Relaxed surfaces of Nb2F4I (Im-3m)

Miller indices refer to the conventional cell with roughly a = 9.7 Å. A slab's termination, or an adsorbate's site, needn't be the most stable one. Unless it was free, the lattice is the bulk crystal's, which may come from another functional.

A (100) slab (36 F, 9 I and 18 Nb atoms, net moment 1.2 μB), relaxed in r2SCAN+rVV10:
63
Lattice="9.6786 0 0 0 9.6786 0 0 0 28.5697" pbc="T T F"
F 2.041 0 7.4
F 7.638 0 7.4
F 0 2.041 7.4
F 0 7.638 7.4
Nb 0 0 7.575
Nb 1.965 0 9.484
I 4.839 0 9.547
Nb 7.714 0 9.484
Nb 0 1.965 9.484
F 2.058 2.058 9.478
F 7.621 2.058 9.478
I 0 4.839 9.547
I 4.839 4.839 9.492
F 2.058 7.621 9.478
F 7.621 7.621 9.478
Nb 0 7.714 9.484
Nb 0 0 11.433
F 2.058 0 11.535
F 7.621 0 11.535
F 0 2.058 11.535
F 0 7.621 11.535
F 4.839 2.784 12.238
F 2.784 4.839 12.238
Nb 4.839 4.839 12.249
F 6.895 4.839 12.238
F 4.839 6.895 12.238
I 0 0 14.285
I 4.839 0 14.285
F 2.792 2.792 14.285
F 6.887 2.792 14.285
Nb 4.839 2.869 14.285
I 0 4.839 14.285
Nb 2.869 4.839 14.285
Nb 6.809 4.839 14.285
Nb 4.839 6.809 14.285
F 2.792 6.887 14.285
F 6.887 6.887 14.285
F 4.839 2.784 16.332
F 2.784 4.839 16.332
Nb 4.839 4.839 16.321
F 6.895 4.839 16.332
F 4.839 6.895 16.332
F 2.058 0 17.035
F 7.621 0 17.035
F 0 2.058 17.035
F 0 7.621 17.035
Nb 0 0 17.137
I 4.839 0 19.022
I 0 4.839 19.022
Nb 1.965 0 19.086
Nb 7.714 0 19.086
Nb 0 1.965 19.086
F 2.058 2.058 19.091
F 7.621 2.058 19.091
I 4.839 4.839 19.077
F 2.058 7.621 19.091
F 7.621 7.621 19.091
Nb 0 7.714 19.086
Nb 0 0 20.995
F 2.041 0 21.17
F 7.638 0 21.17
F 0 2.041 21.17
F 0 7.638 21.17

A (310) slab (48 F, 12 I and 24 Nb atoms, net moment 1.5 μB), relaxed in r2SCAN+rVV10 with the first 53 atoms held:
84
Lattice="9.6786 0 0 -4.8393 15.3033 0 0 0 31.153" pbc="T T F"
F 4.839 2.6 11.751
Nb 0 5.5 11.855
F 2.056 5.471 11.94
F 7.623 5.471 11.94
F -2.056 13.353 12.401
Nb 0 13.438 12.429
F 2.056 13.353 12.401
F 0 7.421 12.59
I 0 0 13.051
Nb 2.873 0 13.051
Nb 6.805 0 13.051
F 4.839 7.882 13.511
Nb 4.839 1.865 13.672
F 2.784 1.95 13.701
F 6.895 1.95 13.701
F -2.784 9.832 14.161
F 2.784 9.832 14.161
Nb 4.839 9.804 14.246
F 0 12.703 14.351
I 0 4.591 14.581
I 4.839 4.591 14.581
F 4.839 11.782 14.811
Nb 0 14.682 14.916
F -2.056 14.653 15.001
F 2.056 14.653 15.001
F 2.784 7.232 15.461
F 6.895 7.232 15.461
Nb 4.839 7.317 15.49
F 4.839 1.3 15.651
Nb -2.873 9.182 16.111
I 0 9.182 16.111
Nb 2.873 9.182 16.111
F 0 1.761 16.572
Nb 4.839 11.047 16.733
F -2.784 11.132 16.761
F 2.784 11.132 16.761
F 2.056 3.711 17.222
F 7.623 3.711 17.222
Nb 0 3.682 17.307
F 4.839 6.582 17.411
I 0 13.773 17.642
I 4.839 13.773 17.642
F 0 5.661 17.872
Nb 4.839 8.56 17.976
F 2.784 8.532 18.061
F 6.895 8.532 18.061
F 2.056 1.111 18.522
F 7.623 1.111 18.522
Nb 0 1.196 18.55
F 4.839 10.482 18.711
Nb 1.966 3.061 19.172
I 4.839 3.061 19.172
Nb 7.713 3.061 19.172
F 0 4.746 7.383
F -2.046 6.722 7.985
F 2.046 6.722 7.985
Nb 0 6.671 8.181
F 0 8.671 8.622
F 2.046 4.092 9.346
F 7.633 4.092 9.346
Nb 0 4.278 9.417
I 4.839 6.01 9.962
Nb 1.949 6.092 9.988
Nb 7.729 6.092 9.988
F 0 14.032 10.419
Nb 0 7.945 10.593
F -2.07 8.054 10.613
F 2.07 8.054 10.613
F 2.796 0.67 11.066
F 6.882 0.67 11.066
Nb 4.839 0.609 11.24
F 0 3.482 11.296
I 0 10.698 11.476
Nb 0 5.014 19.819
F 2.049 4.999 19.801
F 7.63 4.999 19.801
F 0 0.483 20.458
I 0 7.619 20.621
I 4.839 7.639 20.558
Nb 0 2.43 21.119
F 2.049 2.431 21.106
F 7.629 2.431 21.106
F 0 4.377 21.759
I 0 1.585 23.703

A (411) slab (60 F, 15 I and 30 Nb atoms, net moment 2.5 μB), relaxed in r2SCAN+rVV10 with the first 70 atoms held:
105
Lattice="13.6877 0 0 -6.8438 14.5179 0 0 0 30.8901" pbc="T T F"
Nb -1.39 8.368 11.63
Nb 1.39 8.368 11.63
Nb 6.844 2.571 11.666
F 1.453 0.928 11.953
F 12.234 0.928 11.953
F -2.907 9.679 12.094
F 2.907 9.679 12.094
F 5.39 3.911 12.235
F 8.297 3.911 12.235
Nb 0 2.268 12.521
Nb -1.39 10.989 12.557
Nb 1.39 10.989 12.557
F -1.453 3.669 12.922
F 1.453 3.669 12.922
F 0 12.419 13.063
I -3.422 12.905 13.234
I 3.422 12.905 13.234
F 6.844 13.39 13.406
F -1.453 7.623 13.547
F 1.453 7.623 13.547
Nb 1.39 0.302 13.912
Nb 12.297 0.302 13.912
Nb 0 9.023 13.947
F 5.39 7.38 14.234
F 8.297 7.38 14.234
F 2.907 1.613 14.375
I 6.844 1.613 14.375
F 10.781 1.613 14.375
F -1.453 10.364 14.516
F 1.453 10.364 14.516
Nb 1.39 2.924 14.838
Nb 12.297 2.924 14.838
Nb 6.844 8.721 14.803
F 5.39 10.121 15.203
F 8.297 10.121 15.203
F 0 4.354 15.344
I 3.422 4.839 15.516
I 10.266 4.839 15.516
F 6.844 5.325 15.687
F -5.39 14.075 15.829
F 5.39 14.075 15.829
Nb 0 0.958 16.229
Nb 5.454 6.755 16.193
Nb 8.234 6.755 16.193
F -1.453 13.833 16.515
F 1.453 13.833 16.515
I 0 8.066 16.656
F 3.937 8.066 16.656
F 9.751 8.066 16.656
F 1.453 2.298 16.798
F 12.234 2.298 16.798
Nb 6.844 0.655 17.084
Nb 5.454 9.376 17.12
Nb 8.234 9.376 17.12
F 5.39 2.056 17.484
F 8.297 2.056 17.484
F 6.844 10.806 17.625
I -3.422 11.292 17.797
I 3.422 11.292 17.797
F 0 11.777 17.969
F 5.39 6.01 18.11
F 8.297 6.01 18.11
Nb 6.844 7.41 18.51
Nb -1.39 13.207 18.474
Nb 1.39 13.207 18.474
I 0 0 18.938
F 3.937 0 18.938
F 9.751 0 18.938
F 5.39 8.751 19.079
F 8.297 8.751 19.079
F 5.386 2.426 7.394
F 8.284 2.448 7.373
Nb 6.854 3.76 8.013
F 5.398 5.192 8.282
F 8.294 5.189 8.29
I 3.382 14.46 8.768
F 6.799 0.385 8.905
Nb 8.266 1.818 9.382
Nb 5.502 1.888 9.4
F -1.443 9.018 9.643
F 1.442 9.014 9.645
F 3.918 3.142 9.804
F 9.768 3.171 9.824
Nb 5.465 4.487 10.252
Nb 8.229 4.474 10.254
Nb 0.003 10.32 10.289
F -1.442 11.74 10.604
F 1.438 11.736 10.614
F 6.844 5.944 10.726
I 3.409 6.411 10.94
I 10.266 6.43 10.946
F -0.001 6.933 11.106
F 5.365 1.139 11.293
F 8.29 1.138 11.323
Nb 5.467 1.296 19.388
Nb 8.3 1.373 19.418
F 6.802 2.737 19.877
I 10.217 3.206 20.006
F -1.452 12.49 20.383
F 1.445 12.493 20.385
Nb 0.002 13.861 20.869
I 6.832 6.437 21.086
F 5.37 0.729 21.325
F 8.284 0.72 21.355
I 0.006 12.977 23.437
